Relaxed structures: amorphous SiO2/HfO2 with an oxide layer of 75% Th and 25% Zr

Each slab has the added oxide between SiO2 below and HfO2 above. Learned potentials melted, quenched and relaxed it. DFT then relaxed only its middle, for up to 12 steps.

A slab (Hf24O112Si24Th6Zr2), relaxed in r2SCAN:
168
Lattice="10.5 0 0 0 10.5 0 0 0 30" pbc="T T F"
O 3.506 0.895 5.381
O 6.03 0.002 5.509
O 0.724 1.404 5.532
O 8.492 1.073 5.609
O 3.828 8.836 5.821
Si 4.524 10.298 6.045
Si 2.151 1.126 6.264
Si 9.848 1.529 6.389
O 7.426 4.479 6.438
O 1.508 7.546 6.382
Si 7.138 0.727 6.454
O 4.62 3.964 6.494
O 1.972 4.996 6.591
O 9.909 5.659 6.672
O 9.697 3.078 6.795
Si 2.565 8.672 6.865
O 6.497 2.115 7.025
O 1.912 10.171 6.986
Si 6.124 3.7 7.097
Si 8.919 4.444 7.144
Si 0.924 6.165 7.056
O 2.488 2.455 7.16
Si 3.104 3.962 7.161
O 7.571 10.186 7.638
O 4.598 0.019 7.683
O 9.974 0.565 7.702
O 3.237 8.404 8.339
Si 8.942 10.105 8.52
O 6.092 4.233 8.64
O 3.309 4.565 8.626
O 0.801 6.593 8.625
O 8.658 4.427 8.762
O 9.435 8.549 8.755
Si 4.135 9.627 8.967
O 5.427 8.664 9.313
Si 7.27 4.973 9.475
O 7.257 6.624 9.499
Si 10.31 7.472 9.483
O 8.876 0.228 9.994
Si 3.129 4.566 10.226
Si 6.397 7.836 10.291
O 3.54 10.15 10.367
O 1.656 3.949 10.517
O 3.232 6.128 10.682
O 6.91 1.52 10.796
O 7.202 4.356 10.927
O 7.321 9.028 10.853
O 10.298 7.322 11.014
O 4.204 3.742 11.084
Si 7.723 0.104 11.183
O 5.666 6.982 11.453
O 0.741 1.711 11.591
Si 7.106 2.914 11.655
Si 1.298 3.218 11.923
Si 4.14 6.639 11.938
Si 3.622 9.74 12.01
O 10.338 9.701 12.077
O 3.547 8.123 12.279
Si 10.047 8.147 12.472
Si 0.776 0.439 12.601
O 8.406 2.836 12.567
O 5.825 2.989 12.662
O 0.271 4.138 12.731
O 2.303 10.389 12.694
O 4.921 10.389 12.661
O 7.828 0.154 12.778
Si 4.246 3.694 12.833
O 2.631 3.055 12.882
O 4.207 5.4 13.022
O 8.674 7.678 13.109
O 0.807 7.71 13.403
O 0.361 0.986 14.065
Th 6.191 1.001 14.148
Zr 9.422 3.649 14.098
O 4.396 3.045 14.454
O 7.909 4.739 15.004
Si 0.465 7.481 14.965
O 8.275 2.146 15.111
O 10.162 6.051 15.13
Th 7.619 7.115 15.144
Th 2.682 2.047 15.521
O 5.471 6.743 15.503
O 9.928 8.61 15.524
O 0.423 3.284 15.591
O 4.591 0.398 15.692
O 7.167 9.97 15.76
O 1.773 7.351 15.9
Th 9.702 0.383 15.982
O 2.588 4.646 16.269
O 1.506 0.165 16.508
Hf 7.668 3.452 16.649
Zr 0.645 5.115 16.694
Hf 4.331 5.624 16.658
O 6.276 1.927 17.031
O 5.861 4.395 17.113
O 8.116 7.119 17.23
Hf 5.866 10.497 17.264
O 9.282 4.384 17.427
O 8.994 1.775 17.544
O 3.498 2.35 17.579
Th 2.101 8.692 17.748
O 3.753 7.045 17.941
O 0.349 6.861 18.187
O 4.13 9.827 18.344
O 7.555 9.536 18.501
O 10.498 9.537 18.51
Hf 5.428 3.034 18.727
O 0.833 4.331 18.682
O 3.945 4.561 18.738
Hf 9.057 7.977 18.677
O 7.466 3.562 18.94
Hf 9.596 2.972 19.018
Hf 2.453 3.125 19.165
O 5.958 1.056 19.331
O 0.878 1.822 19.343
O 6.322 6.652 19.731
O 3.847 2.095 20.13
O 9.131 6.601 20.135
Hf 7.467 0.009 20.235
Hf 0.244 0.12 20.228
Hf 4.13 0.137 20.205
O 9.014 1.341 20.228
Hf 0.584 5.785 20.187
Th 4.168 6.274 20.182
O 2.055 7.093 20.229
Hf 7.5 5.214 20.268
O 2.202 9.901 20.464
O 5.729 4.197 20.711
O 9.383 4.167 20.714
O 9.161 9.308 20.728
O 2.172 4.378 20.789
O 5.695 9.475 20.824
O 0.472 0.163 22.39
O 3.967 0.161 22.394
O 7.471 0.162 22.396
O 0.473 5.412 22.386
O 3.958 5.413 22.387
O 7.463 5.412 22.382
O 0.473 2.886 22.589
O 3.97 2.885 22.587
O 7.474 2.887 22.584
O 0.466 8.137 22.582
O 3.966 8.136 22.588
O 7.467 8.136 22.579
Hf 2.221 4.003 22.875
Hf 5.72 4.002 22.868
Hf 9.224 4 22.871
Hf 2.216 9.254 22.875
Hf 5.718 9.253 22.878
Hf 9.218 9.254 22.874
Hf 0.472 1.414 23.978
Hf 3.972 1.416 23.978
Hf 7.473 1.419 23.978
Hf 0.466 6.668 23.972
Hf 3.964 6.664 23.972
Hf 7.465 6.666 23.967
O 2.219 0.122 24.35
O 9.226 0.123 24.348
O 2.217 5.374 24.349
O 5.713 5.373 24.337
O 9.217 5.375 24.338
O 5.721 0.123 24.351
O 2.223 2.565 24.405
O 5.724 2.566 24.398
O 9.222 2.566 24.405
O 2.213 7.816 24.401
O 5.718 7.813 24.4
O 9.214 7.815 24.399

A slab (Hf24O112Si24Th6Zr2), relaxed in r2SCAN:
168
Lattice="10.5 0 0 0 10.5 0 0 0 30" pbc="T T F"
O 4.682 3.587 5.499
O 3.889 1.062 5.584
O 7.399 4.626 5.611
O 5.248 6.187 5.577
O 4.439 8.883 5.674
O 2.062 2.992 5.936
O 0.279 1.008 6.016
Si 5.783 4.693 5.995
Si 3.622 2.554 6.223
O 9.86 3.636 6.188
O 9.553 6.292 6.346
O 8.658 9.953 6.272
Si 5.192 7.603 6.372
Si 4.602 10.347 6.381
O 6.201 0.14 6.548
Si 0.587 2.57 6.508
Si 8.778 4.847 6.512
O 6.732 8.081 6.649
O 0.325 8.695 6.783
Si 10.162 10.208 6.813
Si 7.301 9.563 7.051
Si 10.303 7.266 7.437
O 5.727 4.439 7.587
O 4.367 7.405 7.742
O 3.867 2.398 7.842
O 4.069 10.345 7.926
O 0.714 2.523 8.124
O 8.222 4.952 8.059
O 1.017 6.368 8.053
O 10.142 0.188 8.367
Si 6.739 4.906 8.745
O 9.318 7.638 8.681
O 7.586 9.566 8.654
Si 4.22 1.172 8.868
Si 10.347 1.604 9.135
O 5.826 1.416 9.244
Si 4.479 6.776 9.215
O 8.739 2.025 9.368
O 5.977 6.164 9.39
O 3.124 5.907 9.527
Si 1.537 6.336 9.6
Si 8.581 8.713 9.623
Si 7.156 2.169 9.937
O 6.815 3.765 9.883
O 3.253 1.087 10.1
O 1.336 7.801 10.291
O 4.425 7.924 10.384
O 0.702 1.338 10.493
O 0.654 5.279 10.459
O 9.711 9.463 10.545
O 7.694 8.032 10.815
Si 2.163 1.766 11.049
O 2.14 3.361 11.116
Si 0.368 8.588 11.358
O 7.108 1.704 11.456
Si 0.925 4.294 11.728
Si 4.57 7.818 11.997
O 7.981 5.694 12.137
Si 8.355 7.234 12.134
O 9.966 7.463 12.123
O 10.183 3.358 12.174
O 5.122 6.29 12.348
O 1.2 9.514 12.356
O 2.836 1.33 12.511
O 5.133 9.193 12.59
Th 7.215 10.409 12.798
O 3.161 7.636 12.908
O 4.244 3.666 12.993
O 1.548 5.064 12.996
O 9.054 1.095 13.283
Si 3.987 2.146 13.444
Zr 3.408 5.622 13.415
O 7.699 8.074 13.359
Si 9.721 2.533 13.545
Th 6.637 4.588 13.478
O 5.364 1.302 13.601
Th 2.683 9.769 14
O 8.6 3.492 14.28
O 0.559 2.419 14.464
O 3.289 1.835 14.886
O 4.54 5.542 14.961
O 6.992 9.994 15.009
O 7.399 5.909 15.111
O 6.026 3.484 15.474
Zr 7.528 7.949 15.511
O 1.238 10.148 15.567
O 9.368 8.385 15.703
O 1.527 7.088 15.949
O 4.068 9.662 15.918
Th 5.72 1.005 16.093
Hf 1.667 2.478 16.086
O 2.427 4.434 16.243
Th 8.348 4.193 16.602
Hf 4.749 4.466 16.743
Hf 0.518 8.694 16.733
Si 2.153 5.941 16.907
O 6.137 8.119 17.03
O 7.46 2.1 17.079
O 0.014 3.109 17.068
O 4.324 2.455 17.221
O 3.703 6.451 17.235
O 9.06 6.029 17.465
Hf 4.237 8.392 17.5
O 1.94 1.574 17.927
O 6.304 4.912 17.918
O 2.2 9.017 18.108
O 1.389 5.824 18.31
O 9.839 8.681 18.362
O 6.031 0.318 18.455
O 9.296 0.856 18.692
O 3.859 4.319 18.812
Hf 0.146 2.329 18.945
Hf 7.438 1.919 19.048
Hf 3.572 2.289 19.085
O 8.868 3.397 19.147
Th 9.314 6.634 19.497
O 4.371 8.724 19.526
O 5.759 2.873 19.783
O 1.817 3.21 19.869
Hf 5.734 4.879 19.953
Hf 2.304 5.135 20.049
O 7.776 8.592 20.02
Hf 9.479 9.852 20.029
Hf 6.095 9.625 20.091
Hf 2.212 9.657 20.057
O 0.715 0.692 20.381
O 3.785 0.742 20.397
O 7.386 5.877 20.484
O 0.597 8.636 20.493
O 7.579 0.61 20.606
O 4.105 5.97 20.6
O 0.575 5.886 20.653
O 2.322 4.691 22.205
O 5.82 4.691 22.205
O 9.316 4.693 22.208
O 2.331 9.942 22.201
O 5.832 9.941 22.206
O 9.327 9.943 22.202
O 2.324 1.971 22.395
O 5.825 1.969 22.402
O 9.324 1.973 22.399
O 2.325 7.22 22.399
O 5.827 7.22 22.401
O 9.326 7.221 22.4
Hf 0.574 0.858 22.681
Hf 4.074 0.857 22.685
Hf 7.575 0.857 22.688
Hf 0.574 6.107 22.688
Hf 4.075 6.107 22.686
Hf 7.574 6.106 22.689
Hf 2.321 3.442 23.788
Hf 5.821 3.444 23.791
Hf 9.321 3.443 23.792
Hf 2.328 8.695 23.787
Hf 5.829 8.694 23.792
Hf 9.328 8.694 23.789
O 0.574 2.296 24.212
O 4.069 2.299 24.211
O 7.573 2.296 24.216
O 0.567 4.739 24.162
O 4.07 4.742 24.163
O 7.565 4.739 24.166
O 0.578 7.548 24.215
O 7.579 7.546 24.216
O 4.077 7.55 24.211
O 0.577 9.99 24.154
O 4.079 9.993 24.163
O 7.58 9.99 24.164

A slab (Hf24O112Si24Th6Zr2), relaxed in r2SCAN:
168
Lattice="10.5 0 0 0 10.5 0 0 0 30" pbc="T T F"
O 6.337 0.711 5.441
O 6.951 3.549 5.371
O 4.456 2.57 5.742
O 8.089 6.135 5.697
O 9.718 8.455 5.754
Si 6.037 2.273 5.883
O 7.079 8.586 5.923
O 1.895 8.942 5.905
O 0.237 0.528 6.048
Si 7.242 4.876 6.344
Si 8.378 7.651 6.289
Si 0.393 9.435 6.347
O 2.039 2.406 6.378
O 3.613 6.975 6.433
O 4.548 9.423 6.413
Si 6.135 9.835 6.362
O 5.799 5.492 6.737
Si 3.227 8.515 6.76
O 9.952 2.892 6.869
Si 0.662 1.818 6.954
Si 3.451 2.865 6.997
O 3.433 4.455 7.28
Si 4.321 5.8 7.303
O 6.229 2.314 7.48
O 8.01 4.345 7.688
O 8.595 7.397 7.876
O 6.647 10.227 7.86
O 0.296 9.447 7.96
Si 8.977 3.139 8.152
O 2.76 8.645 8.334
O 3.767 2.085 8.415
Si 6.831 1.205 8.481
O 0.946 1.65 8.565
O 8.358 1.677 8.583
O 4.397 6.359 8.8
Si 1.286 8.733 9.022
O 0.512 7.299 9.198
Si 9.341 7.414 9.306
O 9.643 3.601 9.591
O 5.976 1.45 9.816
Si 4.641 2.389 9.764
O 5.025 3.959 9.84
Si 0.652 0.862 9.971
O 8.636 6.208 10.078
O 1.403 9.898 10.138
Si 4.714 5.531 10.189
O 9.046 8.688 10.213
O 9.64 0.604 10.452
O 6.053 6.177 10.846
O 1.272 1.869 11.057
O 3.865 1.869 11.057
Si 9.542 3.885 11.198
O 3.485 5.609 11.211
Si 7.587 6.035 11.3
Si 9.092 9.855 11.332
O 7.942 4.442 11.575
O 0.124 4.976 11.705
O 7.548 10.05 11.773
Si 2.569 1.829 11.982
O 2.605 8.246 12.203
O 9.346 2.666 12.252
O 4.947 9.78 12.272
Th 1.862 6.077 12.59
O 7.972 6.903 12.591
O 10.042 9.582 12.604
Si 6.338 10.493 12.733
O 2.567 0.374 12.82
O 6.305 1.6 12.769
Si 3.471 9.439 12.841
O 2.508 3.108 12.94
Hf 7.598 2.981 13.217
O 6.692 4.609 14.051
O 6.613 9.936 14.256
O 3.493 9.048 14.428
O 0.563 7.33 14.506
Th 0.714 9.903 14.489
O 2.36 5.327 14.663
Th 8.735 6.718 14.674
O 8.311 2.35 14.909
O 4.342 1.501 14.987
O 10.043 4.827 14.993
Th 2.798 3.024 15.134
O 0.754 1.741 15.18
O 9.113 9.53 15.277
O 5.074 6.21 15.534
Si 6.094 4.933 15.55
Si 7.544 9.672 15.561
Hf 9.839 3.062 15.905
O 7.106 8.141 15.997
O 5.356 3.646 16.212
Hf 1.087 6.019 16.153
Th 4.535 8.222 16.206
O 7.452 5.512 16.274
O 1.707 9.834 16.483
O 7.038 0.16 16.744
Zr 5.221 1.558 16.729
O 1.368 3.988 16.794
O 9.787 6.77 16.852
O 2.65 7.046 17.114
O 4.322 10.252 17.248
O 3.281 2.077 17.48
O 8.979 3.257 17.648
Zr 2.414 10.494 18.118
Th 7.85 6.929 18.186
O 6.281 1.786 18.543
O 6.077 8.494 18.521
Hf 2.202 3.437 18.698
O 1.18 1.587 18.827
O 6.711 5.017 18.83
O 0.985 8.736 18.822
O 1.302 5.382 18.868
Hf 7.183 10.436 18.945
Hf 2.316 7.235 19.139
O 8.673 9.063 19.1
Hf 7.618 3.169 19.16
O 3.865 4.069 19.418
O 3.402 9.094 19.395
O 8.59 1.223 19.644
O 9.268 6.66 19.926
O 3.971 6.703 20.096
O 9.242 3.623 20.341
Hf 5.319 5.066 20.341
Hf 10.224 8.623 20.309
Hf 10.371 1.75 20.376
Hf 10.481 5.178 20.421
Hf 5.124 8.454 20.352
O 1.245 3.403 20.703
O 6.291 10.132 20.688
O 6.388 6.901 20.823
O 6.467 3.493 20.876
O 1.12 7.02 20.862
O 0.602 10.407 20.857
O 5.138 1.657 22.486
O 10.389 1.656 22.479
O 5.139 5.156 22.487
O 10.389 5.157 22.481
O 5.14 8.656 22.486
O 10.39 8.656 22.481
O 2.417 1.651 22.681
O 7.665 1.652 22.682
O 2.417 5.152 22.68
O 7.665 5.153 22.681
O 2.418 8.652 22.678
O 7.667 8.651 22.682
Hf 1.304 3.402 22.964
Hf 6.553 3.402 22.97
Hf 1.304 6.902 22.964
Hf 6.553 6.902 22.97
Hf 1.305 10.402 22.965
Hf 6.554 10.401 22.971
Hf 3.89 1.65 24.071
Hf 9.142 1.651 24.065
Hf 3.889 5.151 24.07
Hf 9.141 5.151 24.066
Hf 9.142 8.65 24.068
Hf 3.889 8.65 24.069
O 5.185 3.403 24.444
O 10.436 3.403 24.436
O 5.185 6.904 24.444
O 10.437 6.904 24.439
O 5.185 10.403 24.443
O 10.436 10.405 24.438
O 2.744 3.402 24.492
O 7.996 3.402 24.492
O 2.744 6.901 24.491
O 7.996 6.901 24.495
O 2.745 10.401 24.493
O 7.997 10.401 24.494

A slab (Hf24O112Si24Th6Zr2), relaxed in r2SCAN:
168
Lattice="10.5 0 0 0 10.5 0 0 0 30" pbc="T T F"
O 7.549 8.555 5.485
O 10.416 8.448 5.622
O 9.002 6.321 5.666
O 5.518 10.246 5.829
O 6.22 2.295 6.016
Si 8.935 7.883 6.026
O 3.552 1.296 6.126
O 8.865 1.651 6.21
O 2.268 9.375 6.238
O 2.024 6.709 6.279
O 0.997 1.225 6.355
O 0.493 4.634 6.425
Si 5.123 1.172 6.507
O 8.237 4.099 6.476
Si 1.264 8.144 6.525
Si 6.49 9.203 6.564
Si 7.66 2.62 6.728
Si 9.44 5.14 6.694
Si 2.34 0.419 6.761
Si 1.809 5.321 7.145
Si 10.136 1.412 7.18
O 3.163 4.462 7.447
O 5.609 8.139 7.419
O 8.773 8.165 7.635
O 7.305 10.165 7.612
O 9.89 0.076 8.058
O 5.156 1.197 8.145
O 0.75 8.021 8.074
O 10.246 2.674 8.208
O 9.471 5.821 8.172
O 7.465 2.416 8.333
Si 8.641 9.618 8.336
O 2.434 0.303 8.37
O 1.423 5.681 8.698
O 5.323 3.706 8.845
Si 4.047 4.688 8.839
O 4.529 6.225 8.851
Si 0.167 6.698 8.871
Si 5.025 7.752 8.895
Si 6.013 2.256 9.041
O 3.753 8.69 9.312
Si 2.947 10.025 9.673
Si 10.163 2.918 9.885
O 6.277 7.773 9.9
O 8.42 9.383 9.924
O 3.328 4.387 10.242
O 9.354 4.259 10.277
O 1.23 2.91 10.353
O 10.446 7.325 10.36
O 1.587 9.516 10.398
O 6.062 1.795 10.55
O 3.845 0.398 10.664
O 9.437 1.69 10.74
Si 7.199 8.726 10.846
Si 0.399 8.726 11.014
Si 2.225 3.795 11.287
Si 5.27 0.666 11.413
O 6.224 9.868 11.418
Th 7.615 5.155 11.582
O 7.854 7.725 11.893
O 1.413 4.935 12.079
Si 9.02 2.056 12.306
O 7.791 3.118 12.329
O 10.326 9.216 12.329
O 3.036 2.928 12.41
O 4.962 1.207 12.869
O 10.305 2.796 12.998
O 5.996 5.458 12.97
O 9.023 5.639 13.181
O 8.657 0.854 13.359
Si 3.759 2.07 13.581
Zr 0.152 4.691 13.635
O 2.434 8.534 13.676
Th 8.957 8.341 13.948
O 2.752 1.008 14.283
O 0.465 6.747 14.315
O 6.912 9.117 14.291
O 2.883 5.95 14.525
Si 1.963 7.27 14.571
O 4.477 2.979 14.746
Th 5.091 5.689 14.93
Hf 3.104 9.762 15.228
O 9.778 3.763 15.395
O 4.689 8.185 15.372
O 5.018 0.141 15.534
Th 8.864 1.621 15.473
Si 5.93 9.233 15.539
O 9.473 9.933 15.675
O 8.686 7.408 15.958
O 1.987 8.098 16.012
O 6.977 5.238 16.33
O 6.905 2.148 16.423
Hf 4.878 1.954 16.568
Th 9.346 5.446 16.914
O 1.039 5.536 16.91
O 6.733 9.095 16.907
O 4.375 5.015 16.965
O 2.627 10.447 17.104
O 3.013 2.65 17.215
Hf 8.617 9.007 17.331
Hf 2.566 4.716 17.745
O 8.547 0.578 17.843
O 10.087 7.52 18.119
O 5.501 0.598 18.188
O 0.389 2.976 18.163
Hf 6.298 5.177 18.205
Th 1.716 8.391 18.244
O 5.501 3.183 18.373
O 5.513 6.952 18.364
Hf 1.813 1.526 18.478
O 8.195 3.643 18.545
O 0.503 10.402 18.479
Hf 7.17 1.827 18.672
O 8.021 6.15 18.873
O 2.829 6.446 18.903
O 8.447 8.985 19.482
O 2.626 3.85 19.552
O 3.395 8.905 19.636
O 3.31 1.329 19.823
Hf 9.83 3.297 19.85
Hf 4.475 7.107 19.943
Hf 4.761 10.363 19.905
Zr 9.346 7.114 20.016
Hf 9.683 10.493 19.983
Hf 4.353 3.182 20.085
O 8.517 1.666 20.209
O 5.377 5.083 20.318
O 10.362 5.224 20.254
O 0.584 1.674 20.422
O 5.841 1.645 20.496
O 0.372 8.614 20.469
O 5.752 8.68 20.539
O 4.502 3.41 22.113
O 9.755 3.413 22.104
O 4.504 6.907 22.113
O 9.755 6.905 22.103
O 4.508 10.406 22.111
O 9.758 10.405 22.103
O 1.782 3.401 22.305
O 7.029 3.406 22.308
O 1.782 6.901 22.307
O 7.031 6.904 22.309
O 1.785 10.402 22.302
O 7.032 10.404 22.304
Hf 0.672 1.651 22.587
Hf 5.92 1.654 22.597
Hf 0.669 5.152 22.59
Hf 5.917 5.155 22.598
Hf 0.672 8.65 22.588
Hf 5.92 8.655 22.596
Hf 3.253 3.4 23.697
Hf 8.507 3.405 23.691
Hf 3.254 6.901 23.697
Hf 8.508 6.903 23.692
Hf 3.255 10.401 23.695
Hf 8.508 10.403 23.689
O 2.108 1.649 24.119
O 4.55 1.654 24.069
O 7.363 1.654 24.118
O 9.802 1.657 24.057
O 2.107 5.149 24.12
O 4.548 5.155 24.072
O 7.36 5.154 24.122
O 9.801 5.157 24.064
O 2.108 8.653 24.119
O 4.55 8.653 24.068
O 7.362 8.656 24.119
O 9.802 8.653 24.059

A slab (Hf24O112Si24Th6Zr2), relaxed in r2SCAN:
168
Lattice="10.5 0 0 0 10.5 0 0 0 30" pbc="T T F"
O 5.884 4.93 5.403
O 6.747 2.186 5.49
O 7.482 9.965 5.556
O 4.007 6.961 5.688
O 6.456 7.503 5.701
O 4.28 2.982 5.852
O 2.08 8.963 5.896
O 2.395 1.121 5.972
O 1.597 6.34 6.025
Si 5.82 3.424 6.059
O 1.711 3.65 6.056
Si 5.43 6.338 6.131
Si 7.099 0.85 6.356
Si 2.645 7.499 6.377
O 8.898 7.745 6.414
Si 7.484 8.54 6.367
Si 2.865 2.581 6.492
O 9.919 5.189 6.475
Si 1.023 4.974 6.667
Si 1.762 10.338 6.726
O 0.201 0.15 7.056
O 5.765 0.5 7.256
Si 9.241 6.435 7.304
O 8.332 1.097 7.376
O 6.34 3.605 7.6
O 5.428 6.012 7.746
O 7.07 8.876 7.916
O 7.943 5.783 7.996
O 2.886 7.628 7.982
O 3.097 2.569 8.092
Si 9.657 0.679 8.186
O 2.472 10.2 8.17
O 1.308 4.886 8.269
Si 6.574 5.019 8.383
O 10.321 6.966 8.426
Si 6.027 9.979 8.506
Si 3.154 8.936 8.904
O 10.076 2.051 8.981
O 4.735 9.194 9.034
Si 0.459 5.773 9.321
O 9.568 9.989 9.281
O 6.552 0.358 9.744
Si 3 2.475 9.74
O 9.893 4.636 9.77
O 6.409 4.767 9.965
Si 0.002 3.149 10.056
O 1.613 3.16 10.225
O 4.23 3.336 10.335
O 2.532 8.916 10.387
O 3.045 1.019 10.523
O 1.214 6.36 10.594
Si 9.683 10.136 10.899
Si 5.609 3.815 11.027
Si 6.996 0.951 11.174
O 0.692 0.11 11.322
O 8.598 0.786 11.263
O 6.517 2.498 11.349
Si 2.291 10.268 11.288
O 9.896 2.871 11.506
O 9.351 8.818 11.764
Si 1.421 6.085 12.167
O 6.42 0.024 12.368
O 5.33 4.713 12.375
O 2.875 5.444 12.358
O 0.31 5.046 12.738
O 2.834 9.844 12.767
Si 10.299 3.525 12.895
O 1.304 7.474 12.997
Si 4.144 5.313 13.351
O 0.727 2.501 13.725
O 8.942 3.447 13.835
Th 9.634 8.555 13.912
Si 6.921 10.263 13.891
O 4.314 6.895 13.97
Hf 2.87 8.375 14.111
O 8.462 0.303 14.158
O 7.123 8.653 14.196
O 3.869 4.358 14.607
O 9.048 6.546 14.74
O 5.889 0.524 14.84
O 0.407 10.291 14.801
Zr 9.936 1.603 14.933
Zr 8.488 4.69 15.362
O 6.494 4.991 15.461
O 1.343 7.93 15.488
O 3.517 9.425 15.755
Th 6.274 7.195 16.002
O 10.444 4.593 16.088
O 0.723 1.709 16.515
O 8.822 2.741 16.53
Th 4.684 3.93 16.64
Th 1.478 10.021 16.828
Th 5.274 0.28 16.906
O 6.87 9.133 16.928
Th 0.193 6.662 16.998
O 8.221 6.151 17.059
O 9.763 8.983 17.12
O 3.554 1.912 17.202
O 6.258 2.291 17.201
O 4.553 6.146 17.201
Hf 0.322 3.356 17.656
O 1.622 4.934 17.995
Hf 7.939 2.547 18.423
O 1.647 7.765 18.43
Hf 8.334 9.138 18.544
O 9.325 4.246 18.704
O 6.678 4.303 18.687
O 7.436 0.515 18.752
O 1.802 0.596 18.775
O 7.023 7.557 18.857
O 9.887 1.856 18.986
O 3.926 3.989 18.961
Hf 3.159 6.204 19.04
Hf 8.103 5.781 19.081
O 4.617 0.379 19.166
O 9.648 7.093 19.227
Hf 3.3 1.984 19.307
O 4.177 7.986 19.259
O 9.779 9.607 19.934
Hf 0.513 0.74 20.311
Hf 0.722 7.912 20.309
Hf 6.104 0.777 20.404
Hf 5.533 4.137 20.39
Hf 5.689 7.611 20.375
O 4.554 5.877 20.529
O 7.212 2.514 20.585
O 1.858 2.279 20.719
O 4.692 2.327 20.743
O 1.887 6.299 20.665
O 7.071 5.871 20.835
O 6.796 9.402 20.801
O 1.716 9.544 20.874
O 0.604 0.73 22.465
O 5.855 0.728 22.467
O 0.6 4.218 22.475
O 5.851 4.217 22.469
O 0.602 7.716 22.464
O 5.853 7.718 22.462
O 3.128 0.721 22.655
O 8.378 0.724 22.663
O 3.125 4.217 22.669
O 8.376 4.221 22.672
O 3.124 7.714 22.653
O 8.375 7.722 22.66
Hf 2.013 9.468 22.942
Hf 7.263 9.472 22.95
Hf 2.008 2.468 22.955
Hf 7.26 2.471 22.957
Hf 2.008 5.965 22.954
Hf 7.26 5.97 22.951
Hf 4.594 0.717 24.046
Hf 9.848 0.722 24.049
Hf 4.593 7.715 24.041
Hf 9.844 7.721 24.047
Hf 4.596 4.215 24.051
Hf 9.844 4.22 24.058
O 0.636 2.467 24.428
O 5.884 2.469 24.426
O 0.635 5.972 24.425
O 5.884 5.969 24.418
O 0.636 9.472 24.409
O 5.884 9.469 24.413
O 3.445 2.463 24.481
O 8.697 2.47 24.485
O 3.446 5.97 24.477
O 8.695 5.976 24.48
O 3.446 9.465 24.467
O 8.697 9.471 24.478
